Relaxed surfaces of InScSe2 (R-3m)

Miller indices refer to the conventional cell with roughly a = 3.9 Å, c = 22.5 Å. A slab's termination, or an adsorbate's site, needn't be the most stable one. Unless it was free, the lattice is the bulk crystal's, which may come from another functional.

A (0001) slab (2 In, 2 Sc and 4 Se atoms), relaxed in r2SCAN with the first 3 atoms held:
8
Lattice="3.9233 0 0 -1.9617 3.3977 0 0 0 27.8977" pbc="T T F"
Sc 1.962 1.133 11.276
Se 0 0 12.796
In 0 2.265 15.101
In 0 0 7.581
Se 0 2.265 9.665
Se 1.962 1.133 16.99
Sc 0 0 18.722
Se 0 2.265 20.028
